Relaxed structures: P6/mmm YCu5(11-21) on C2/m Al2O3(100)

2 cells of YCu5(11-21) on 5 of Al2O3(100), with [2-1-1-3] along [011]; the film is strained by +3.0% and −3.3% in the plane and +0.4% along its normal. The learned potential PET-MAD placed the film on the substrate, for up to three pairs of terminations. DFT then relaxed up to 6 Å on each side of the interface, with the rest of the substrate held and the rest of the film rigid, and the same atoms of each slab alone.

The interface (80 Al, 60 Cu, 120 O and 12 Y atoms), relaxed in r2SCAN+rVV10:
272
Lattice="2.9028 5.6097 0 -11.6114 5.6097 0 0 0 48" pbc="T T F"
O -1.451 1.139 6.736
O -10.16 6.749 6.736
O -7.257 6.749 6.736
O -4.354 6.749 6.736
O -1.451 6.749 6.736
O -7.258 4.311 6.761
O -4.355 4.311 6.761
O -1.452 4.311 6.761
O 1.451 4.311 6.761
O -7.258 9.92 6.761
Al -8.708 5.534 6.995
Al -5.805 5.534 6.995
Al -2.902 5.534 6.995
Al 0 5.534 6.995
Al -8.708 11.144 6.995
Al -4.354 2.719 7.574
Al -1.451 2.719 7.574
Al -10.159 8.329 7.574
Al -7.256 8.329 7.574
Al -4.354 8.329 7.574
O -2.902 2.703 8.59
O 0.001 2.703 8.59
O -8.708 8.312 8.59
O -5.805 8.312 8.59
O -2.902 8.312 8.59
O -8.708 5.559 8.813
O -5.805 5.559 8.813
O -2.902 5.559 8.813
O 0.001 5.559 8.813
O -8.708 11.168 8.813
Al -10.159 5.522 9.78
Al -7.256 5.522 9.78
Al -4.354 5.522 9.78
Al -1.451 5.522 9.78
Al 1.452 5.522 9.78
Al -2.902 2.798 10.471
Al 0.001 2.798 10.471
Al -8.708 8.408 10.471
Al -5.805 8.408 10.471
Al -2.902 8.408 10.471
O -7.256 3.965 10.564
O -4.354 3.965 10.564
O -1.451 3.965 10.564
O 1.452 3.965 10.564
O -7.256 9.575 10.564
O -1.451 1.454 10.669
O -10.159 7.064 10.669
O -7.256 7.064 10.669
O -4.353 7.064 10.669
O -1.451 7.064 10.669
O -2.903 2.636 12.417
O 0 2.636 12.417
O -8.709 8.245 12.417
O -5.806 8.245 12.417
O -2.903 8.245 12.417
O 0 0.106 12.545
O -8.709 5.715 12.545
O -5.806 5.715 12.545
O -2.903 5.715 12.545
O 0 5.715 12.545
Al -1.451 1.284 12.587
Al -10.16 6.894 12.587
Al -7.257 6.894 12.587
Al -4.354 6.894 12.587
Al -1.451 6.894 12.587
Al -5.806 4.162 13.355
Al -2.903 4.162 13.355
Al 0 4.162 13.355
Al -8.709 9.772 13.355
Al -5.806 9.772 13.355
O -7.257 4.113 14.337
O -4.354 4.113 14.337
O -1.451 4.113 14.337
O 1.451 4.113 14.337
O -7.257 9.722 14.337
O -1.451 1.406 14.446
O -10.16 7.016 14.446
O -7.257 7.016 14.446
O -4.354 7.016 14.446
O -1.451 7.016 14.446
Al 0 1.357 15.428
Al -8.709 6.966 15.428
Al -5.806 6.966 15.428
Al -2.903 6.966 15.428
Al 0 6.966 15.428
Al -7.257 4.235 16.196
Al -4.354 4.235 16.196
Al -1.451 4.235 16.196
Al 1.451 4.235 16.196
O -8.709 5.413 16.238
O -5.806 5.413 16.238
O -2.903 5.413 16.238
O 0 5.413 16.238
Al -7.257 9.845 16.196
O -8.709 11.023 16.238
O -5.806 2.883 16.366
O -2.903 2.883 16.366
O 0 2.883 16.366
O -8.709 8.493 16.366
O -5.806 8.493 16.366
O -7.257 4.061 18.119
O -4.354 4.061 18.119
O -1.451 4.061 18.119
O 1.451 4.061 18.119
O -7.257 9.671 18.119
O -1.451 1.531 18.247
O -10.16 7.141 18.247
O -7.257 7.141 18.247
O -4.354 7.141 18.247
O -1.451 7.141 18.247
Al -2.903 2.709 18.289
Al 0 2.709 18.289
Al -8.709 8.319 18.289
Al -5.806 8.319 18.289
Al -2.903 8.319 18.289
Al -10.16 5.587 19.057
Al -7.257 5.587 19.057
Al -4.354 5.587 19.057
Al -1.451 5.587 19.057
Al 1.451 5.587 19.057
O -8.709 5.538 20.039
O -5.806 5.538 20.039
O -2.903 5.538 20.039
O 0 5.538 20.039
O -8.709 11.148 20.039
O -5.806 2.831 20.148
O -2.903 2.831 20.148
O 0 2.831 20.148
O -8.709 8.441 20.148
O -5.806 8.441 20.148
Al -4.354 2.782 21.13
Al -1.451 2.782 21.13
Al -10.16 8.391 21.13
Al -7.257 8.391 21.13
Al -4.354 8.392 21.13
Al 0 0.05 21.898
O -1.451 1.228 21.939
Al -8.709 5.66 21.898
Al -5.806 5.66 21.898
Al -2.903 5.66 21.898
Al 0 5.66 21.898
O -10.16 6.838 21.939
O -7.257 6.838 21.939
O -4.354 6.838 21.939
O -1.451 6.838 21.939
O -7.257 4.308 22.068
O -4.354 4.308 22.068
O -1.451 4.308 22.068
O 1.451 4.308 22.068
O -7.257 9.918 22.068
O -8.704 5.486 23.832
O -5.817 5.497 23.827
O -2.895 5.484 23.821
O -0.002 5.492 23.834
O -8.714 11.085 23.82
O -5.799 2.965 23.945
O -0.01 2.962 23.919
O -8.704 8.56 23.944
O -2.907 2.952 23.959
Al -7.253 4.136 23.997
Al -4.348 4.136 23.997
Al -1.454 4.134 24.003
Al 1.443 4.127 23.994
O -5.812 8.575 23.96
Al -7.264 9.743 23.998
Al -0.017 1.409 24.712
Al -2.886 7.019 24.742
Al -8.684 7.013 24.765
Al -5.835 7.022 24.769
Al -0.012 7.013 24.791
O -1.436 1.386 25.729
O -10.172 6.983 25.679
O -4.353 6.977 25.688
O -7.262 6.995 25.803
O -1.468 6.962 25.768
O -1.442 4.234 25.884
O 1.429 4.202 25.858
O -7.24 4.267 25.866
O -4.338 4.263 25.855
O -7.283 9.826 25.877
Al -8.709 4.22 26.835
Al -5.784 4.249 26.847
Al -2.898 4.234 26.864
Al -0.001 4.188 26.888
Al -8.74 9.787 26.853
Al -10.196 6.915 27.479
Al -4.335 7.101 27.49
Al -1.458 1.411 27.591
O -5.785 8.26 27.634
O -2.896 8.274 27.627
O -0.035 0.135 27.684
O -2.883 2.657 27.668
O -8.731 5.774 27.67
O 0.019 5.764 27.71
Al -1.448 7.018 27.681
O 0.041 2.623 27.771
O -5.671 5.732 27.849
O -2.971 5.762 27.816
Al -7.251 7.017 27.763
O -8.854 8.281 27.82
Cu -3.408 2.521 30.044
Cu -9.178 5.425 30.021
Y -4.349 5.407 30.04
Cu 0.377 5.631 29.985
Cu -11.575 5.658 29.994
Cu -2.921 8.122 30.044
Cu -5.424 8.368 29.966
Y -9.825 8.485 30.101
Cu -1.501 4.161 30.193
Cu -7.261 6.915 30.28
Cu -1.321 1.821 31.067
Cu -7.159 4.538 31.117
Cu -5.12 3.66 32.141
Cu -0.208 3.664 32.134
Cu 1.714 5.103 32.052
Y -1.226 6.475 32.149
Cu -10.882 6.573 32.099
Cu -4.158 7.827 32.075
Cu -2.693 3.659 32.164
Cu -6.043 6.391 32.233
Cu -8.484 6.465 32.217
Y -6.962 9.341 32.206
Cu -3.981 5.567 33.201
Cu -9.768 8.422 33.179
Cu 0.476 4.746 34.221
Cu -2.927 7.506 34.229
Cu -8.741 10.335 34.24
Y -0.955 1.916 34.259
Cu -3.886 3.285 34.259
Y -6.765 4.69 34.293
Cu -1.941 4.692 34.268
Cu -9.715 6.118 34.271
Cu -7.754 7.507 34.282
Cu -5.325 7.531 34.255
Cu -0.865 6.62 35.337
Cu -6.67 9.425 35.337
Cu -5.086 2.93 36.37
Cu -2.675 2.942 36.373
Cu -0.729 4.327 36.367
Cu -10.892 5.735 36.37
Cu -8.481 5.747 36.373
Y -3.625 5.735 36.389
Cu 1.208 5.717 36.381
Cu -6.535 7.132 36.367
Y -9.431 8.539 36.389
Cu -4.598 8.522 36.381
Cu -0.629 2.031 37.442
Cu -6.435 4.835 37.442
Cu 0.486 3.939 38.456
Cu -4.358 3.962 38.461
Cu -1.929 3.974 38.474
Cu 2.44 5.339 38.48
Cu -5.32 6.744 38.456
Cu -10.164 6.767 38.461
Cu -7.735 6.778 38.474
Y -0.458 6.767 38.515
Cu -3.366 8.144 38.48
Y -6.263 9.572 38.515
Cu -3.287 5.861 39.54
Cu -9.092 8.665 39.54
Y -0.247 2.159 40.532
Cu -3.128 3.54 40.54
Y -6.053 4.964 40.532
Cu 1.2 5.016 40.539
Cu -8.934 6.345 40.54
Cu -4.605 7.821 40.539
Cu -1.22 5.016 40.595
Cu -2.156 7.723 40.605
Cu -7.026 7.821 40.595
Cu -7.962 10.528 40.605
Cu -0.004 6.924 41.359
Cu -5.81 9.729 41.359

The strained slab of P6/mmm YCu5(11-21) alone (60 Cu and 12 Y atoms), relaxed in r2SCAN+rVV10:
72
Lattice="2.9028 5.6097 0 -11.6114 5.6097 0 0 0 25.6" pbc="T T F"
Cu -3.41 2.53 7.136
Cu -9.219 5.339 7.14
Cu -1.501 4.107 7.246
Cu 0.403 5.534 7.154
Cu -7.307 6.909 7.244
Cu -2.902 8.233 7.248
Cu -5.401 8.336 7.156
Cu -8.711 11.033 7.249
Y -4.31 5.476 7.279
Y -10.125 8.279 7.281
Cu -1.349 1.764 8.209
Cu -7.154 4.57 8.204
Cu -5.139 3.691 9.316
Cu -2.722 3.657 9.257
Cu -0.288 3.654 9.302
Cu 1.634 5.073 9.262
Cu -10.942 6.487 9.315
Cu -8.524 6.464 9.257
Cu -6.09 6.455 9.297
Y -1.26 6.471 9.272
Cu -4.168 7.878 9.261
Y -7.067 9.27 9.271
Cu -4.007 5.59 10.316
Cu -9.817 8.393 10.317
Y -1.021 1.88 11.376
Cu -3.902 3.281 11.379
Y -6.828 4.689 11.377
Cu -1.966 4.674 11.379
Cu 0.449 4.699 11.378
Cu -9.707 6.084 11.379
Cu -7.773 7.48 11.38
Cu -5.358 7.504 11.376
Cu -2.948 7.513 11.377
Cu -8.753 10.314 11.376
Cu -0.883 6.601 12.443
Cu -6.689 9.406 12.443
Cu -5.105 2.911 13.475
Cu -2.694 2.923 13.478
Cu -0.747 4.308 13.472
Cu -10.911 5.716 13.475
Cu -8.5 5.728 13.478
Y -3.644 5.715 13.495
Cu 1.19 5.698 13.487
Cu -6.553 7.113 13.472
Y -9.449 8.52 13.495
Cu -4.616 8.503 13.487
Cu -0.647 2.011 14.547
Cu -6.453 4.816 14.547
Cu -4.377 3.943 15.566
Cu 0.468 3.92 15.561
Cu -1.948 3.954 15.58
Cu 2.422 5.32 15.585
Cu -10.182 6.748 15.566
Cu -5.338 6.725 15.561
Y -0.476 6.748 15.62
Cu -7.753 6.759 15.58
Cu -3.384 8.125 15.585
Y -6.282 9.553 15.62
Cu -3.305 5.841 16.645
Cu -9.111 8.646 16.645
Y -0.266 2.14 17.637
Cu -3.147 3.521 17.645
Y -6.071 4.945 17.637
Cu 1.182 4.997 17.644
Cu -8.953 6.326 17.645
Cu -4.624 7.802 17.644
Cu -1.239 4.997 17.7
Cu -2.175 7.704 17.71
Cu -7.044 7.802 17.7
Cu -7.98 10.509 17.71
Cu -0.023 6.905 18.464
Cu -5.828 9.71 18.464

The interface (80 Al, 60 Cu, 120 O and 12 Y atoms), relaxed in r2SCAN+rVV10:
272
Lattice="2.9028 5.6097 0 -11.6114 5.6097 0 0 0 48" pbc="T T F"
O -1.451 1.139 6.891
O -7.258 4.311 6.916
O -4.355 4.311 6.916
O -1.452 4.311 6.916
O 1.451 4.311 6.916
O -10.16 6.749 6.891
O -7.257 6.749 6.891
O -4.354 6.749 6.891
O -1.451 6.749 6.891
O -7.258 9.92 6.916
Al -8.708 5.534 7.15
Al -5.805 5.534 7.15
Al -2.902 5.534 7.15
Al 0 5.534 7.15
Al -8.708 11.144 7.15
Al -4.354 2.719 7.729
Al -1.451 2.719 7.729
Al -10.159 8.329 7.729
Al -7.256 8.329 7.729
Al -4.354 8.329 7.729
O -2.902 2.703 8.745
O 0.001 2.703 8.745
O -8.708 8.312 8.745
O -5.805 8.312 8.745
O -2.902 8.312 8.745
O -8.708 5.559 8.969
O -5.805 5.559 8.969
O -2.902 5.559 8.969
O 0.001 5.559 8.969
O -8.708 11.168 8.969
Al -10.159 5.522 9.935
Al -7.256 5.522 9.935
Al -4.354 5.522 9.935
Al -1.451 5.522 9.935
Al 1.452 5.522 9.935
Al -2.902 2.798 10.626
Al 0.001 2.798 10.626
Al -8.708 8.408 10.626
Al -5.805 8.408 10.626
Al -2.902 8.408 10.626
O -7.256 3.965 10.719
O -4.354 3.965 10.719
O -1.451 3.965 10.719
O 1.452 3.965 10.719
O -7.256 9.575 10.719
O -1.451 1.454 10.824
O -10.159 7.064 10.824
O -7.256 7.064 10.824
O -4.353 7.064 10.824
O -1.451 7.064 10.824
O -2.903 2.636 12.572
O 0 2.636 12.572
O -8.709 8.245 12.572
O -5.806 8.245 12.572
O -2.903 8.245 12.572
O 0 0.106 12.7
Al -1.451 1.284 12.742
O -8.709 5.715 12.7
O -5.806 5.715 12.7
O -2.903 5.715 12.7
O 0 5.715 12.7
Al -10.16 6.894 12.742
Al -7.257 6.894 12.742
Al -4.354 6.894 12.742
Al -1.451 6.894 12.742
Al -5.806 4.162 13.51
Al -2.903 4.162 13.51
Al 0 4.162 13.51
Al -8.709 9.772 13.51
Al -5.806 9.772 13.51
O -7.257 4.113 14.492
O -4.354 4.113 14.492
O -1.451 4.113 14.492
O 1.451 4.113 14.492
O -7.257 9.722 14.492
O -1.451 1.406 14.601
O -10.16 7.016 14.601
O -7.257 7.016 14.601
O -4.354 7.016 14.601
O -1.451 7.016 14.601
Al 0 1.357 15.583
Al -8.709 6.966 15.583
Al -5.806 6.966 15.583
Al -2.903 6.966 15.583
Al 0 6.966 15.583
Al -7.257 4.235 16.351
Al -4.354 4.235 16.351
Al -1.451 4.235 16.351
Al 1.451 4.235 16.351
O -8.709 5.413 16.393
O -5.806 5.413 16.393
O -2.903 5.413 16.393
O 0 5.413 16.393
Al -7.257 9.845 16.351
O -8.709 11.023 16.393
O -5.806 2.883 16.521
O -2.903 2.883 16.521
O 0 2.883 16.521
O -8.709 8.493 16.521
O -5.806 8.493 16.521
O -7.257 4.061 18.274
O -4.354 4.061 18.274
O -1.451 4.061 18.274
O 1.451 4.061 18.274
O -7.257 9.671 18.274
O -1.451 1.531 18.402
Al -2.903 2.709 18.444
Al 0 2.709 18.444
O -10.16 7.141 18.402
O -7.257 7.141 18.402
O -4.354 7.141 18.402
O -1.451 7.141 18.402
Al -8.709 8.319 18.444
Al -5.806 8.319 18.444
Al -2.903 8.319 18.444
Al -10.16 5.587 19.212
Al -7.257 5.587 19.212
Al -4.354 5.587 19.212
Al -1.451 5.587 19.212
Al 1.451 5.587 19.212
O -8.709 5.538 20.194
O -5.806 5.538 20.194
O -2.903 5.538 20.194
O 0 5.538 20.194
O -8.709 11.148 20.194
O -5.806 2.831 20.303
O -2.903 2.831 20.303
O 0 2.831 20.303
O -8.709 8.441 20.303
O -5.806 8.441 20.303
Al -4.354 2.782 21.285
Al -1.451 2.782 21.285
Al -10.16 8.391 21.285
Al -7.257 8.391 21.285
Al -4.354 8.392 21.285
Al 0 0.05 22.052
O -1.451 1.228 22.094
Al -8.709 5.66 22.052
Al -5.806 5.66 22.052
Al -2.903 5.66 22.052
Al 0 5.66 22.052
O -10.16 6.838 22.094
O -7.257 6.838 22.094
O -4.354 6.838 22.094
O -1.451 6.838 22.094
O -7.257 4.308 22.223
O -4.354 4.308 22.223
O -1.451 4.308 22.223
O 1.451 4.308 22.223
O -7.257 9.918 22.223
O -8.708 5.489 23.982
O -5.805 5.49 23.984
O -2.901 5.49 23.99
O 0 5.484 23.977
O -8.712 11.084 23.977
O -5.811 2.959 24.116
O -2.902 2.971 24.091
O -0.001 2.963 24.063
O -8.705 8.57 24.112
O -5.805 8.568 24.103
Al -7.258 4.135 24.157
Al -4.355 4.137 24.152
Al -1.448 4.139 24.16
Al 1.444 4.129 24.156
Al -7.253 9.742 24.154
Al -2.911 1.413 24.88
Al 0.005 1.413 24.854
Al -8.693 7.016 24.918
Al -5.804 7.021 24.92
Al -2.915 7.015 24.933
O -1.44 1.391 25.833
O -10.176 7.009 25.854
O -7.246 6.964 25.907
O -4.37 6.977 25.915
O -1.441 6.984 25.87
O -7.263 4.245 26.026
O -1.424 4.195 26.046
O 1.411 4.219 26.038
O -4.344 4.256 26.018
O -7.254 9.855 26.022
Al -5.8 4.222 26.988
Al -2.894 4.197 27.016
Al -5.809 9.81 27.033
Al -8.721 9.856 26.986
Al -0.005 4.195 27.09
Al -1.488 1.366 27.646
Al -10.139 6.959 27.681
Al -1.426 7.032 27.729
O -0.014 0.206 27.815
O -2.875 2.627 27.833
O -2.892 5.791 27.804
Al -7.277 7.021 27.78
Al -4.327 7.075 27.789
O -5.815 8.223 27.829
O -8.741 8.265 27.772
O -2.868 8.287 27.821
O -8.712 5.772 27.857
O 0.006 5.775 27.879
O -0.016 2.641 28.062
O -5.828 5.683 28.053
Cu -3.004 5.96 29.897
Cu -8.787 8.781 29.854
Y -5.715 5.173 30.4
Cu -6.611 7.991 30.547
Cu -4.635 2.281 30.62
Y 0.123 2.504 30.555
Cu -10.476 5.132 30.598
Cu -0.81 5.315 30.576
Cu -8.544 6.54 30.602
Cu -2.72 3.762 30.692
Cu 1.638 5.114 30.674
Cu -4.193 7.865 30.653
Cu -2.539 1.48 31.631
Cu -8.403 4.243 31.615
Y -8.316 8.958 32.638
Cu -0.53 0.615 32.71
Cu -3.949 3.343 32.718
Cu -6.344 3.421 32.667
Cu 0.393 4.807 32.715
Cu -7.286 6.129 32.68
Cu -9.733 6.167 32.69
Y -2.54 6.159 32.668
Cu -5.413 7.605 32.721
Cu -1.508 3.358 32.765
Cu 0.569 2.493 33.761
Cu -5.249 5.29 33.764
Y -2.256 1.586 34.812
Cu -5.161 2.993 34.812
Y -8.067 4.392 34.787
Cu -3.201 4.384 34.818
Cu -0.785 4.404 34.828
Cu 1.639 4.403 34.804
Cu -10.942 5.792 34.805
Cu -9.005 7.2 34.809
Cu -6.606 7.193 34.809
Cu -4.186 7.206 34.82
Cu -2.126 6.307 35.891
Cu -7.931 9.111 35.891
Cu -3.933 2.632 36.925
Y 0.924 2.616 36.942
Cu -1.994 4.017 36.928
Cu -9.739 5.436 36.925
Y -4.882 5.421 36.942
Cu -0.048 5.399 36.93
Cu 2.364 5.416 36.93
Cu -7.799 6.822 36.928
Cu -5.854 8.204 36.93
Cu -3.442 8.221 36.93
Cu -1.891 1.714 37.994
Cu -7.696 4.518 37.994
Cu 0.189 0.846 39.02
Cu -3.181 3.647 39.05
Cu -0.764 3.613 39.004
Cu -5.616 3.651 39.02
Cu 1.171 5.034 39.045
Cu -6.57 6.418 39.004
Y -1.723 6.448 39.041
Cu -8.987 6.452 39.05
Cu -4.634 7.839 39.045
Y -7.529 9.253 39.041
Cu 1.266 2.736 40.102
Cu -4.54 5.541 40.102
Y -1.582 1.827 41.034
Y -7.388 4.632 41.034
Cu -4.391 3.205 41.075
Cu -0.08 4.68 41.069
Cu -10.197 6.01 41.075
Cu -3.392 7.391 41.146
Cu -5.885 7.485 41.069
Cu -9.198 10.196 41.146
Cu -2.473 4.765 41.163
Cu -8.278 7.57 41.163

The strained slab of P6/mmm YCu5(11-21) alone (60 Cu and 12 Y atoms), relaxed in r2SCAN+rVV10:
72
Lattice="2.9028 5.6097 0 -11.6114 5.6097 0 0 0 25.6" pbc="T T F"
Cu -2.96 6.012 7.12
Cu -8.765 8.817 7.12
Cu -4.628 2.304 7.871
Y 0.186 2.361 7.947
Cu -2.729 3.789 7.943
Cu -10.434 5.11 7.872
Cu 1.649 5.117 7.941
Y -5.62 5.165 7.947
Cu -0.796 5.226 7.863
Cu -8.535 6.594 7.943
Cu -4.157 7.922 7.941
Cu -6.601 8.03 7.864
Cu -2.573 1.467 8.925
Cu -8.379 4.272 8.925
Y -2.506 6.167 9.941
Y -8.311 8.971 9.941
Cu -0.552 0.587 10.032
Cu -6.358 3.392 10.032
Cu -3.943 3.361 9.995
Cu -1.509 3.353 10.029
Cu 0.406 4.776 9.989
Cu -9.749 6.166 9.995
Cu -7.314 6.157 10.028
Cu -5.4 7.581 9.989
Cu 0.572 2.488 11.051
Cu -5.234 5.293 11.051
Y -2.25 1.587 12.114
Cu -5.13 2.991 12.115
Y -8.056 4.392 12.114
Cu -3.187 4.397 12.105
Cu -0.779 4.401 12.112
Cu 1.644 4.401 12.102
Cu -10.936 5.796 12.115
Cu -8.993 7.202 12.105
Cu -6.584 7.206 12.112
Cu -4.162 7.206 12.102
Cu -2.112 6.307 13.186
Cu -7.918 9.112 13.186
Cu -3.919 2.632 14.22
Y 0.938 2.617 14.237
Cu -1.98 4.018 14.223
Cu -9.725 5.437 14.22
Y -4.868 5.422 14.237
Cu -0.034 5.399 14.225
Cu 2.377 5.417 14.225
Cu -7.786 6.823 14.223
Cu -5.84 8.204 14.225
Cu -3.428 8.222 14.225
Cu -1.877 1.714 15.289
Cu -7.683 4.519 15.289
Cu 0.203 0.847 16.314
Cu -3.168 3.648 16.344
Cu -0.751 3.614 16.299
Cu -5.603 3.652 16.314
Cu 1.185 5.035 16.339
Cu -6.556 6.419 16.299
Y -1.709 6.449 16.335
Cu -8.973 6.453 16.344
Cu -4.621 7.84 16.339
Y -7.515 9.254 16.335
Cu 1.28 2.737 17.397
Cu -4.526 5.542 17.397
Y -1.568 1.828 18.328
Y -7.374 4.633 18.328
Cu -4.377 3.206 18.37
Cu -0.066 4.681 18.363
Cu -10.183 6.011 18.37
Cu -3.379 7.392 18.441
Cu -5.872 7.486 18.363
Cu -9.185 10.197 18.441
Cu -2.459 4.765 18.458
Cu -8.264 7.57 18.458
